Relaxed point defects in CuGaOS (P21/c)

Each is one defect in a periodic cell, named by the atoms that it adds and removes. Nearby atoms may have rearranged, and its site needn't be the most stable one. Unless it was free, the lattice is the bulk crystal's, which may come from another functional.

One interstitial N atom (Cu16Ga16NO16S16, charge -3), relaxed in r2SCAN:
65
Lattice="0 10.508 0 8.5968 5.254 -5.4468 -0.1543 0 -11.7668" pbc="T T T"
S 7.108 10.377 -15.942
S 7.164 5.343 -15.698
Cu 8.319 9.148 -14.439
Cu 8.438 14.437 -14.273
O 4.369 9.501 -13.884
Ga 3.056 10.872 -13.733
O 4.46 4.275 -13.638
Ga 3.177 5.713 -13.395
S 7.219 12.905 -13.025
S 7.2 7.925 -12.793
Ga 5.037 8.381 -12.551
Ga 5.117 13.385 -12.598
O 3.721 12.077 -12.495
O 3.789 7.039 -12.313
Cu 0.056 6.499 -11.715
Cu 8.198 14.236 -11.441
Cu 8.332 9.24 -11.266
O 4.731 3.086 -10.776
O 4.561 8.878 -10.787
Ga 3.148 2.03 -10.722
S 0.962 2.43 -10.518
Cu 1.877 4.466 -10.524
S 1.127 8.016 -10.37
Ga 3.354 7.405 -10.322
S 7.133 5.167 -10.048
N 3.332 5.549 -9.923
Ga 4.957 4.637 -9.767
S 7.248 10.677 -9.837
Ga 5.149 10.075 -9.498
O 3.699 11.328 -9.451
Cu 0.076 6.382 -9.129
Cu -0.025 1.3 -8.725
Cu 8.279 6.515 -8.519
Cu 8.204 14.357 -8.482
O 3.756 7.634 -8.412
Cu 8.19 9.285 -8.266
O 4.613 4.391 -7.907
Ga 3.265 5.843 -7.894
O 4.778 9.925 -7.648
Ga 3.258 11.006 -7.637
S 1.133 5.121 -7.464
S 1.139 10.458 -7.263
S 7.076 7.793 -7.04
Ga 4.847 8.133 -6.929
S 7.236 13.072 -6.856
Ga 5.138 3.221 -6.621
O 3.752 12.406 -6.529
O 3.972 6.488 -6.187
Cu 0.128 6.522 -6.031
Cu 0.022 1.383 -5.841
Cu 8.443 6.53 -5.759
Cu 8.377 14.422 -5.413
O 4.347 8.801 -5.081
Ga 3.204 2.25 -4.761
O 4.547 3.605 -4.838
Ga 3.265 7.299 -4.698
S 1.12 7.8 -4.431
S 1.105 2.73 -4.323
Ga 5.137 9.979 -3.889
O 3.87 11.421 -3.661
Ga 5.196 4.836 -3.612
O 3.962 6.242 -3.342
Cu 0.156 6.5 -2.791
S 1.094 10.383 -1.668
S 1.242 5.056 -1.35

One interstitial N atom (Cu16Ga16NO16S16, charge -1), loosely relaxed in r2SCAN:
65
Lattice="0 10.508 0 8.5968 5.254 -5.4468 -0.1543 0 -11.7668" pbc="T T T"
Cu 8.245 14.441 -17.049
S 7.143 5.382 -15.722
S 7.2 10.582 -15.74
Cu 8.329 9.193 -14.276
Cu 8.204 14.447 -14.289
O 4.406 4.209 -13.871
O 4.424 9.517 -13.779
Ga 3.222 5.67 -13.566
Ga 3.191 10.962 -13.526
S 7.228 7.798 -12.82
S 7.201 13.061 -12.775
Ga 5.081 13.602 -12.564
Ga 5.111 8.325 -12.545
O 3.899 6.869 -12.318
O 3.87 12.158 -12.294
Cu 0.02 1.272 -11.842
Cu 0.079 6.566 -11.8
Cu 8.305 9.081 -11.295
Cu 8.273 14.375 -11.228
O 4.35 3.774 -10.937
O 4.455 8.904 -10.859
Ga 3.241 2.256 -10.593
Ga 3.26 7.438 -10.607
S 1.082 2.632 -10.321
S 1.136 7.918 -10.273
S 7.216 5.336 -9.856
S 7.328 10.498 -9.835
Ga 5.102 4.759 -9.551
Ga 5.172 10.076 -9.597
O 3.934 6.284 -9.349
N 4.105 11.689 -9.267
Cu 0.082 1.263 -8.8
Cu 0.041 6.547 -8.817
O 5.209 12.473 -8.716
Cu 8.291 14.458 -8.402
Cu 8.451 9.166 -8.345
O 4.466 9.429 -7.937
O 4.47 4.346 -7.827
Ga 3.242 10.885 -7.677
Ga 3.256 5.742 -7.648
S 1.149 5.168 -7.351
S 1.126 10.328 -7.368
Ga 5.114 13.315 -6.957
S 7.291 7.805 -6.917
S 7.345 13.151 -6.804
Ga 5.173 8.325 -6.647
O 3.918 6.922 -6.398
O 3.908 11.957 -6.336
Cu 0.131 1.268 -5.931
Cu 0.083 6.546 -5.878
Cu 8.368 9.135 -5.404
O 4.543 3.575 -5.081
O 4.533 8.908 -4.941
Ga 3.344 2.188 -4.714
Ga 3.295 7.47 -4.698
S 1.2 2.622 -4.417
S 1.164 7.892 -4.37
Ga 5.179 4.757 -3.839
Ga 5.229 10.097 -3.707
O 3.992 6.235 -3.508
O 4.031 11.547 -3.427
Cu 0.132 1.246 -2.932
Cu -0.012 6.565 -2.839
S 1.268 5.14 -1.462
S 1.249 10.366 -1.484

One interstitial C atom (CCu16Ga16O16S16, charge +2), loosely relaxed in r2SCAN:
65
Lattice="0 10.508 0 8.5968 5.254 -5.4468 -0.1543 0 -11.7668" pbc="T T T"
Cu 8.317 13.929 -16.976
S 7.257 5.245 -15.909
S 6.817 10.956 -15.766
Cu 7.661 9.3 -14.455
Cu 8.36 6.613 -14.361
Cu 8.384 14.422 -14.372
O 4.511 4.326 -13.81
O 4.232 9.567 -13.786
Ga 3.288 5.758 -13.568
Ga 3.092 11.072 -13.464
S 7.146 7.885 -12.852
S 7.305 13.1 -12.887
Ga 5.012 8.424 -12.585
Ga 5.221 13.664 -12.574
O 3.92 6.907 -12.261
O 3.952 12.232 -12.299
Cu 0.931 5.784 -11.41
Cu 8.293 14.512 -11.42
Cu 8.283 9.048 -11.288
O 4.551 3.756 -10.862
O 4.471 8.965 -10.841
Ga 3.463 2.27 -10.588
Ga 3.383 7.458 -10.524
S 1.211 2.544 -10.292
C 0.671 4.167 -10.285
S 1.218 7.698 -10.115
S 7.268 10.645 -9.984
S 7.396 5.317 -9.774
Ga 5.182 10.119 -9.574
Ga 5.271 4.855 -9.545
O 3.991 11.594 -9.316
O 4.07 6.312 -9.249
Cu 0.968 5.667 -9.081
Cu 8.373 9.286 -8.506
Cu 8.46 14.456 -8.172
O 4.572 4.213 -7.902
O 4.457 9.534 -7.917
Ga 3.415 5.668 -7.556
Ga 3.277 11.008 -7.646
S 1.116 10.552 -7.545
S 1.333 5.147 -7.015
S 7.282 8.014 -6.976
S 7.348 12.968 -6.872
Ga 5.126 8.403 -6.623
Ga 5.243 13.544 -6.632
O 3.935 12.166 -6.376
O 4.05 6.884 -6.336
Cu 0.171 6.764 -5.973
Cu 0.17 1.236 -5.911
Cu 8.587 6.842 -5.516
Cu 7.849 9.295 -5.265
O 4.532 3.698 -4.977
O 4.405 8.986 -4.985
Ga 3.262 2.31 -4.72
Ga 3.283 7.476 -4.693
S 1.108 2.627 -4.389
S 1.203 8.103 -4.417
Ga 5.263 4.881 -3.757
Ga 4.958 10.185 -3.722
O 4.111 6.367 -3.466
O 3.782 11.623 -3.416
Cu 0.022 6.648 -3.095
Cu 0.243 1.213 -2.816
S 1.306 5.273 -1.742
S 1.189 10.469 -1.179

One interstitial C atom (CCu16Ga16O16S16), loosely relaxed in r2SCAN:
65
Lattice="0 10.508 0 8.5968 5.254 -5.4468 -0.1543 0 -11.7668" pbc="T T T"
Cu 8.362 9.104 -17.022
S 7.088 10.744 -15.991
S 7.229 5.326 -15.57
Cu 8.212 9.441 -14.536
Cu 8.312 14.516 -14.038
O 4.363 9.364 -13.864
O 4.402 4.08 -13.802
Ga 3.15 10.812 -13.624
Ga 3.238 5.565 -13.549
S 7.298 8.136 -12.928
S 7.197 12.978 -12.766
Ga 5.13 8.242 -12.588
Ga 5.028 13.407 -12.526
O 3.957 6.762 -12.327
O 3.819 11.938 -12.318
Cu 0.249 6.79 -11.855
Cu -0.006 1.263 -11.8
Cu 8.366 9.295 -11.255
Cu 7.994 14.096 -10.976
O 4.277 3.468 -10.887
O 4.474 8.805 -10.897
Ga 3.121 1.997 -10.625
Ga 3.292 7.328 -10.625
S 1.223 8.096 -10.277
S 1.025 2.45 -10.16
S 7.13 6.493 -10.145
C 6.949 4.815 -9.926
S 7.239 10.627 -9.77
Ga 5.057 4.554 -9.594
Ga 5.145 9.951 -9.616
O 3.896 6.087 -9.401
O 3.864 11.356 -9.369
Cu -0.029 6.678 -9
Cu 8.268 14.682 -8.609
Cu 0.031 1.257 -8.389
Cu 8.298 9.344 -8.253
O 4.343 4.052 -7.906
O 4.468 9.345 -7.937
Ga 3.234 5.588 -7.701
Ga 3.274 10.816 -7.649
S 1.076 5.21 -7.532
S 1.199 10.358 -7.045
S 7.394 13.301 -6.981
S 7.353 7.821 -6.86
Ga 5.185 8.184 -6.689
Ga 5.215 13.463 -6.696
O 3.993 6.714 -6.44
O 4.053 11.987 -6.429
Cu 0.226 6.555 -5.957
Cu 0.517 1.567 -5.776
Cu 8.409 14.504 -5.327
O 4.694 3.479 -4.962
O 4.561 8.734 -4.979
Ga 3.371 2.115 -4.759
Ga 3.351 7.279 -4.734
S 1.45 3.122 -4.352
S 1.228 7.759 -4.343
Ga 5.223 9.968 -3.771
Ga 5.288 4.671 -3.694
O 4.042 6.11 -3.476
O 3.951 11.375 -3.536
Cu 0.174 1.535 -3.1
Cu 0.167 6.597 -2.684
S 1.122 10.498 -1.673
S 1.273 5.112 -1.32

One interstitial C atom (CCu16Ga16O16S16, charge -2), loosely relaxed in r2SCAN:
65
Lattice="0 10.508 0 8.5968 5.254 -5.4468 -0.1543 0 -11.7668" pbc="T T T"
S 7.085 10.434 -15.771
S 7.223 5.287 -15.674
Cu 8.281 8.967 -14.345
Cu 8.296 14.289 -14.292
O 4.357 4.412 -13.901
O 4.431 9.632 -13.863
Ga 3.236 5.932 -13.535
Ga 3.194 10.979 -13.342
S 7.141 7.668 -12.891
S 7.085 13.001 -12.87
Ga 4.957 3.208 -12.612
Ga 5.12 8.527 -12.547
O 3.852 7.12 -12.241
O 3.818 12.232 -12.161
Cu 8.417 14.329 -11.506
Cu 8.186 8.974 -11.417
O 4.263 4.013 -11.042
O 4.424 9.248 -10.886
Ga 3.139 2.452 -10.541
S 0.917 2.589 -10.519
Ga 3.308 7.732 -10.505
S 1.083 7.826 -10.333
S 7.193 5.038 -9.962
S 7.395 10.397 -9.88
Ga 5.159 10.543 -9.644
Ga 5.408 3.679 -9.505
C 4.451 12.352 -9.212
O 4.086 6.932 -9.005
Cu 0.739 1.086 -8.895
Cu 0.028 6.35 -8.892
Cu 8.395 14.18 -8.542
O 4.66 9.62 -7.999
O 4.695 4.384 -7.843
O 4.063 12.284 -7.843
Ga 3.375 5.675 -7.714
Ga 5.091 7.861 -7.664
S 1.266 5.017 -7.53
S 1.439 10.315 -7.266
S 7.244 7.587 -7.179
S 7.259 13.03 -6.908
Ga 3.663 10.624 -6.755
Ga 5.049 13.433 -6.623
O 4.018 6.906 -6.41
Cu 0.02 6.322 -6.119
Cu 0.105 1.2 -6.05
Cu 7.81 8.9 -5.51
Cu 8.584 11.633 -5.5
O 4.403 11.853 -5.521
Cu 8.294 14.29 -5.36
O 4.05 9.375 -5.104
O 4.356 3.873 -5.03
Ga 3.362 7.664 -4.817
S 1.148 7.682 -4.588
Ga 3.325 2.422 -4.38
S 1.131 2.538 -4.445
Ga 4.992 10.456 -3.886
Ga 5.186 5.024 -3.808
O 4.096 6.563 -3.468
Cu 0.086 0.948 -3.1
O 4.066 11.916 -3.036
Cu 0.157 6.38 -2.937
Cu -0.026 3.851 -2.815
S 1.28 10.229 -1.539
S 1.35 5.158 -1.418
Cu 0.075 1.067 -0.161

One interstitial C atom (CCu16Ga16O16S16, charge -1, atomic moments summing to 0.7 μB), relaxed in r2SCAN:
65
Lattice="0 10.508 0 8.5968 5.254 -5.4468 -0.1543 0 -11.7668" pbc="T T T"
Cu 8.334 9.045 -17.014
S 7.061 10.792 -16.143
S 7.27 5.219 -15.512
Cu 7.982 9.534 -14.574
O 4.378 9.401 -13.817
Cu 8.261 14.465 -13.834
O 4.416 4.083 -13.743
Ga 3.137 10.837 -13.6
Ga 3.257 5.568 -13.509
S 7.313 8.146 -12.99
S 7.102 12.676 -12.956
Ga 5.163 8.26 -12.561
Ga 5.045 13.446 -12.427
O 3.98 6.783 -12.304
O 3.811 11.957 -12.29
Cu 0.291 6.92 -11.901
Cu 0.136 1.248 -11.772
Cu 8.447 9.285 -11.334
Cu 7.412 14.105 -11.326
O 4.511 8.819 -10.871
O 4.188 3.49 -10.828
Ga 3.101 1.971 -10.6
Ga 3.315 7.353 -10.604
S 1.278 8.197 -10.316
S 7.167 6.542 -10.178
S 1.023 2.462 -10.091
C 6.883 4.823 -9.986
S 7.301 10.533 -9.76
Ga 5.044 4.586 -9.568
Ga 5.193 9.938 -9.573
O 3.886 6.125 -9.357
O 3.893 11.343 -9.356
Cu 0.086 6.676 -9.182
Cu 8.273 14.552 -8.85
Cu 0.071 1.223 -8.365
Cu 8.306 9.302 -8.139
O 4.343 4.08 -7.855
O 4.498 9.349 -7.892
Ga 3.232 5.61 -7.658
S 1.066 5.272 -7.574
Ga 3.289 10.817 -7.639
S 1.231 10.338 -7.011
S 7.406 13.277 -7.043
S 7.354 7.744 -6.8
Ga 5.245 13.482 -6.672
Ga 5.205 8.191 -6.63
O 3.991 6.734 -6.39
O 4.071 11.996 -6.426
Cu 0.182 6.691 -6.025
Cu 0.627 1.495 -5.675
Cu 8.354 14.568 -5.435
O 4.702 3.471 -4.935
O 4.585 8.733 -4.919
Ga 3.356 2.107 -4.763
Ga 3.365 7.285 -4.667
S 1.246 7.762 -4.383
S 1.464 3.147 -4.338
Ga 5.242 9.995 -3.726
Ga 5.306 4.638 -3.647
O 3.957 11.395 -3.514
O 4.075 6.094 -3.44
Cu 0.15 1.503 -3.111
Cu 0.213 6.537 -2.791
S 1.119 10.486 -1.725
S 1.293 5.161 -1.273

One interstitial C atom (CCu16Ga16O16S16, charge +1, atomic moments summing to 0.8 μB), loosely relaxed in r2SCAN:
65
Lattice="0 10.508 0 8.5968 5.254 -5.4468 -0.1543 0 -11.7668" pbc="T T T"
Cu 8.342 9.207 -17.019
S 7.125 10.724 -15.82
S 7.192 5.334 -15.699
Cu 8.324 9.337 -14.459
Cu 8.295 14.498 -14.223
O 4.392 4.087 -13.805
O 4.379 9.349 -13.815
Ga 3.172 10.799 -13.579
Ga 3.227 5.574 -13.53
S 7.301 8.014 -12.881
S 7.243 13.156 -12.714
Ga 5.119 8.221 -12.538
Ga 5.048 13.418 -12.54
O 3.957 6.735 -12.282
O 3.872 11.929 -12.3
Cu -0.019 1.303 -11.841
Cu 0.145 6.707 -11.84
Cu 8.372 9.347 -11.332
Cu 8.203 14.432 -11.04
O 4.321 3.468 -10.887
O 4.471 8.773 -10.848
Ga 3.278 7.295 -10.583
Ga 3.168 12.501 -10.618
S 1.073 2.51 -10.25
S 1.193 8.013 -10.299
S 7.071 6.532 -9.954
C 6.957 4.848 -9.832
S 7.237 10.609 -9.832
Ga 5.063 4.526 -9.577
Ga 5.133 9.953 -9.592
O 3.918 6.069 -9.359
O 3.872 11.369 -9.337
Cu -0.03 6.674 -8.896
Cu -0.023 1.262 -8.676
Cu 8.332 14.632 -8.603
Cu 8.365 9.317 -8.349
O 4.382 4.039 -7.879
O 4.456 9.351 -7.911
Ga 3.276 5.574 -7.649
Ga 3.267 10.817 -7.625
S 1.117 5.229 -7.477
S 1.132 10.396 -7.208
S 7.384 13.229 -7.006
S 7.378 7.917 -6.849
Ga 5.2 8.207 -6.666
Ga 5.22 13.435 -6.664
O 4.019 6.732 -6.405
O 4.038 11.968 -6.39
Cu 0.157 6.628 -5.974
Cu 0.199 1.523 -5.936
Cu 8.421 14.481 -5.394
O 4.65 3.483 -4.952
O 4.575 8.759 -4.961
Ga 3.379 2.093 -4.714
Ga 3.359 7.319 -4.711
S 1.351 2.88 -4.437
S 1.216 7.81 -4.376
Ga 5.251 4.692 -3.702
Ga 5.231 9.958 -3.72
O 4.014 6.128 -3.462
O 3.98 11.38 -3.481
Cu 0.183 1.465 -3.031
Cu 0.141 6.556 -2.825
S 1.153 10.47 -1.628
S 1.261 5.133 -1.399

One interstitial Ni atom (Cu16Ga16NiO16S16, charge +2, atomic moments summing to 1.9 μB), loosely relaxed in r2SCAN:
65
Lattice="0 10.508 0 8.5968 5.254 -5.4468 -0.1543 0 -11.7668" pbc="T T T"
Cu 8.437 14.285 -17.145
S 7.316 5.259 -15.783
S 7.057 10.673 -15.647
Cu 8.419 14.343 -14.39
Cu 8.365 9.363 -14.271
O 4.539 4.243 -13.801
O 4.371 9.503 -13.769
Ga 3.33 5.686 -13.539
Ga 3.222 10.991 -13.455
S 7.276 7.884 -12.87
S 7.346 13.112 -12.783
Ga 5.147 8.361 -12.549
Ga 5.208 13.59 -12.535
O 4.015 6.857 -12.291
O 3.983 12.155 -12.246
Cu -0.023 1.55 -11.713
Cu 8.261 9.125 -11.251
Cu 8.487 14.467 -11.313
Ni 1.093 5.09 -10.917
O 4.471 8.922 -10.851
O 4.587 3.678 -10.835
Ga 3.375 2.25 -10.553
Ga 3.347 7.409 -10.613
S 1.135 7.478 -10.485
S 1.249 2.88 -10.344
S 7.397 5.343 -9.844
S 7.331 10.511 -9.736
Ga 5.264 4.852 -9.574
Ga 5.173 10.071 -9.573
O 4.035 6.298 -9.316
O 3.996 11.547 -9.32
Cu 0.002 1.441 -8.964
Cu 0.316 6.586 -8.611
Cu 8.479 9.148 -8.219
O 4.531 4.239 -7.928
O 4.477 9.492 -7.906
Ga 3.326 5.682 -7.661
Ga 3.294 10.962 -7.647
S 1.154 10.472 -7.501
S 1.235 5.095 -7.236
S 7.238 7.68 -6.975
S 7.323 13.236 -7.032
Ga 5.171 13.573 -6.663
Ga 5.13 8.321 -6.649
O 3.959 6.852 -6.383
O 3.99 12.118 -6.379
Cu 0.101 1.328 -5.976
Cu 0.017 6.511 -5.862
Cu 8.148 11.7 -5.722
Cu 7.643 9.171 -5.435
O 4.591 3.642 -4.957
O 4.438 8.91 -4.971
Ga 3.337 2.228 -4.692
Ga 3.314 7.401 -4.69
S 1.201 2.69 -4.44
S 1.184 7.832 -4.363
Ga 5.318 4.825 -3.734
Ga 5.085 10.075 -3.713
O 4.104 6.269 -3.464
O 3.945 11.55 -3.417
Cu 0.296 1.289 -2.935
Cu 0.057 9.291 -2.935
Cu 0.149 6.495 -2.781
S 1.379 5.095 -1.409
S 1.259 10.512 -1.312

One interstitial Ni atom (Cu16Ga16NiO16S16), loosely relaxed in r2SCAN:
65
Lattice="0 10.508 0 8.5968 5.254 -5.4468 -0.1543 0 -11.7668" pbc="T T T"
Cu 8.265 9.184 -17.045
S 7.166 5.272 -15.75
S 7.191 10.739 -15.739
Cu 8.3 9.348 -14.264
Cu 8.33 6.488 -14.188
Cu 8.16 14.383 -14.23
O 4.336 4.151 -13.794
O 4.417 9.497 -13.796
Ga 3.174 5.64 -13.532
Ga 3.234 10.975 -13.521
S 7.214 7.93 -12.818
S 7.153 13.074 -12.724
Ga 5.063 8.293 -12.553
Ga 5.019 3.195 -12.353
O 3.856 6.85 -12.302
O 3.894 12.115 -12.233
Cu 0.073 1.298 -11.895
Cu 8.37 9.165 -11.301
Ni 7.005 14.594 -11.157
O 3.946 3.769 -10.865
O 4.421 8.879 -10.862
Ga 3.075 2.124 -10.597
Ga 3.213 7.417 -10.597
S 1.091 7.942 -10.348
S 0.966 2.532 -10.188
S 7.255 10.559 -9.889
S 7.08 5.711 -9.756
Ga 5.034 4.724 -9.694
Ga 5.129 10.057 -9.629
O 3.926 11.522 -9.365
O 3.891 6.266 -9.337
Cu 0.175 6.596 -8.799
Cu 8.281 14.589 -8.715
Cu 8.417 9.134 -8.493
Cu 8.456 11.683 -8.265
O 4.437 4.21 -7.936
O 4.504 9.483 -7.918
Ga 3.322 10.949 -7.668
Ga 3.286 5.698 -7.65
S 1.191 10.414 -7.449
S 1.156 5.257 -7.27
S 7.34 13.264 -7.033
S 7.365 7.898 -6.878
Ga 5.223 8.32 -6.666
Ga 5.187 13.585 -6.693
O 4.021 6.858 -6.394
O 4.028 12.093 -6.409
Cu -0.043 1.134 -5.923
Cu 0.028 6.817 -5.894
Cu 0.955 9.278 -5.622
Cu 8.442 14.445 -5.432
O 4.538 3.628 -4.988
O 4.59 8.889 -4.951
Ga 3.349 2.172 -4.727
Ga 3.434 7.407 -4.68
S 1.203 2.611 -4.525
S 1.307 7.742 -4.166
Ga 5.225 4.726 -3.668
Ga 5.259 10.087 -3.7
O 4.024 11.526 -3.46
O 4.081 6.228 -3.422
Cu 0.296 1.318 -2.907
S 1.226 5.071 -1.479
S 1.276 10.366 -1.526
Cu 0.2 6.6 -0.156

One interstitial Ni atom (Cu16Ga16NiO16S16, charge +1, atomic moments summing to 1 μB), loosely relaxed in r2SCAN:
65
Lattice="0 10.508 0 8.5968 5.254 -5.4468 -0.1543 0 -11.7668" pbc="T T T"
Cu 8.405 14.204 -17.085
S 7.246 5.305 -15.902
S 6.913 10.777 -15.932
Cu 7.516 9.237 -14.461
Cu 8.358 14.441 -14.493
Cu 7.714 11.827 -14.143
O 4.481 4.217 -13.77
O 4.284 9.478 -13.738
Ga 3.236 5.64 -13.533
Ga 3.138 10.984 -13.437
S 7.167 7.791 -12.859
S 7.333 13.38 -12.684
Ga 5.034 8.299 -12.529
Ga 5.147 13.582 -12.489
O 3.891 6.803 -12.252
O 3.926 12.15 -12.228
Cu 0.486 6.534 -12.017
Cu 0.136 1.643 -11.684
Cu 8.388 9.19 -11.503
O 4.552 3.658 -10.785
O 4.41 8.853 -10.82
Ga 3.321 2.243 -10.518
Ga 3.329 7.321 -10.511
S 1.232 2.931 -10.125
S 1.144 7.507 -10.127
S 7.234 10.586 -10.059
S 7.379 5.444 -9.876
Ni 1.037 5.21 -9.704
Ga 5.153 10.03 -9.591
Ga 5.317 4.785 -9.527
O 3.971 11.509 -9.32
O 4.134 6.256 -9.241
Cu -0.089 1.364 -8.969
Cu 8.089 9.146 -8.564
Cu 8.344 14.549 -8.354
O 4.629 4.162 -7.861
O 4.507 9.462 -7.893
Ga 3.415 5.599 -7.6
Ga 3.321 10.934 -7.63
S 1.269 5.124 -7.458
S 1.182 10.417 -7.535
S 7.423 13.031 -6.936
S 7.352 7.939 -6.83
Ga 5.188 8.308 -6.62
Ga 5.287 13.488 -6.594
O 4.057 6.799 -6.356
O 4.013 12.079 -6.356
Cu 0.278 6.668 -6.157
Cu 0.354 1.389 -6.071
Cu 0.115 9.342 -5.73
Cu 8.439 9.41 -5.379
O 4.452 8.869 -4.957
O 4.605 3.59 -4.922
Ga 3.314 2.203 -4.691
Ga 3.328 7.359 -4.699
S 1.18 2.697 -4.459
S 1.21 7.833 -4.387
Ga 5.295 4.792 -3.692
Ga 5.036 10.044 -3.678
O 4.078 6.24 -3.432
O 3.885 11.519 -3.393
Cu 0.003 6.42 -3.051
Cu 0.152 1.343 -2.888
S 1.277 4.995 -1.692
S 1.183 10.513 -1.283

One interstitial Co atom (CoCu16Ga16O16S16, charge +3), loosely relaxed in r2SCAN:
65
Lattice="0 10.508 0 8.5968 5.254 -5.4468 -0.1543 0 -11.7668" pbc="T T T"
S 7.189 5.247 -15.727
S 7.245 10.494 -15.708
Cu 8.295 6.652 -14.318
Cu 8.275 9.132 -14.199
O 4.427 9.515 -13.773
O 4.422 4.205 -13.672
Ga 3.18 10.935 -13.507
Ga 3.242 5.673 -13.439
S 7.25 13.084 -13.026
S 7.231 7.877 -12.582
Ga 5.07 8.344 -12.502
Ga 5.039 13.548 -12.333
O 3.89 6.882 -12.208
O 3.777 12.106 -12.223
Cu -0.141 6.572 -11.697
Cu 8.377 6.316 -11.088
Cu 8.334 9.372 -11.142
O 4.036 3.783 -10.852
Co 7.046 13.066 -10.941
O 4.413 8.948 -10.821
Ga 3.001 2.216 -10.601
Ga 3.268 7.464 -10.511
S 0.851 2.625 -10.442
S 7.154 4.64 -10.195
S 1.112 7.847 -10.222
S 7.059 11.003 -10.19
Ga 4.99 4.752 -9.61
Ga 5.019 10.212 -9.641
O 4.017 6.334 -9.254
O 3.795 11.626 -9.337
Cu -0.08 9.287 -8.791
Cu 0.046 6.423 -8.712
Cu 8.405 14.482 -8.436
O 4.484 9.602 -7.915
O 4.561 4.264 -7.842
Ga 3.384 5.722 -7.568
Ga 3.287 11.038 -7.621
S 1.299 4.972 -7.396
S 1.103 10.762 -7.42
S 7.272 7.856 -7.168
S 7.33 13.069 -6.91
Ga 5.189 8.408 -6.686
Ga 5.209 13.59 -6.583
O 4.043 6.92 -6.351
Cu 0.514 8.976 -6.312
O 3.981 12.153 -6.345
Cu 0.655 6.51 -5.998
Cu 8.478 6.533 -5.652
Cu 8.42 9.216 -5.654
Cu 8.465 14.381 -5.385
O 4.507 3.66 -4.903
O 4.632 8.938 -4.944
Ga 3.299 2.218 -4.678
Ga 3.503 7.455 -4.618
S 1.1 2.609 -4.496
S 1.349 7.982 -4.446
Ga 5.23 10.145 -3.681
Ga 5.221 4.754 -3.596
O 4.089 6.261 -3.355
O 3.961 11.539 -3.431
Cu -0.026 6.509 -3.216
Cu 0.39 1.246 -2.906
Cu 0.233 3.894 -2.851
S 1.181 5.43 -1.556
S 1.211 10.3 -1.469

One interstitial Co atom (CoCu16Ga16O16S16, charge +1, atomic moments summing to 1.9 μB), loosely relaxed in r2SCAN:
65
Lattice="0 10.508 0 8.5968 5.254 -5.4468 -0.1543 0 -11.7668" pbc="T T T"
S 7.297 5.269 -15.766
S 7.117 10.552 -15.609
Cu 8.423 14.32 -14.348
Cu 8.4 9.353 -14.063
O 4.517 4.264 -13.816
O 4.373 9.524 -13.799
Ga 3.286 5.699 -13.576
Ga 3.212 11.008 -13.498
S 7.229 7.779 -12.865
S 7.298 13.001 -12.857
Ga 5.123 8.367 -12.576
Ga 5.197 13.605 -12.556
O 3.963 6.884 -12.329
O 3.956 12.175 -12.281
Cu -0.001 1.516 -11.753
Cu 8.28 14.398 -11.351
Cu 8.054 9.053 -11.227
O 4.54 3.689 -10.863
O 4.448 8.943 -10.881
Co 0.978 5.098 -10.804
Ga 3.338 2.248 -10.585
Ga 3.302 7.441 -10.648
S 1.111 7.597 -10.468
S 1.21 2.836 -10.33
S 7.377 5.32 -9.831
S 7.314 10.518 -9.723
Ga 5.244 4.853 -9.602
Ga 5.157 10.082 -9.599
O 4.023 6.315 -9.369
O 3.976 11.551 -9.348
Cu 0.053 1.404 -8.945
Cu 0.632 6.568 -8.581
Cu 8.455 9.182 -8.166
O 4.495 4.262 -7.953
O 4.466 9.507 -7.926
Ga 3.302 5.723 -7.708
Ga 3.273 10.972 -7.671
S 1.149 10.459 -7.459
S 1.269 5.065 -7.116
S 7.276 13.188 -7.078
S 7.22 7.627 -7.023
Ga 5.136 8.34 -6.672
Ga 5.147 13.598 -6.688
O 3.944 6.881 -6.422
O 3.964 12.141 -6.408
Cu 0.163 1.293 -5.9
Cu 0.001 6.511 -5.842
Cu 7.936 11.691 -5.656
Cu 7.638 9.11 -5.479
Cu 8.395 14.253 -5.378
O 4.573 3.657 -4.976
O 4.43 8.921 -4.997
Ga 3.323 2.234 -4.713
Ga 3.288 7.413 -4.727
S 1.198 2.734 -4.441
S 1.168 7.876 -4.388
Ga 5.305 4.833 -3.744
Ga 5.11 10.071 -3.74
O 4.083 6.279 -3.499
O 3.982 11.56 -3.452
Cu 0.447 1.299 -2.919
Cu 0.061 9.297 -2.9
Cu 0.29 6.523 -2.761
S 1.365 5.092 -1.363
S 1.277 10.468 -1.299
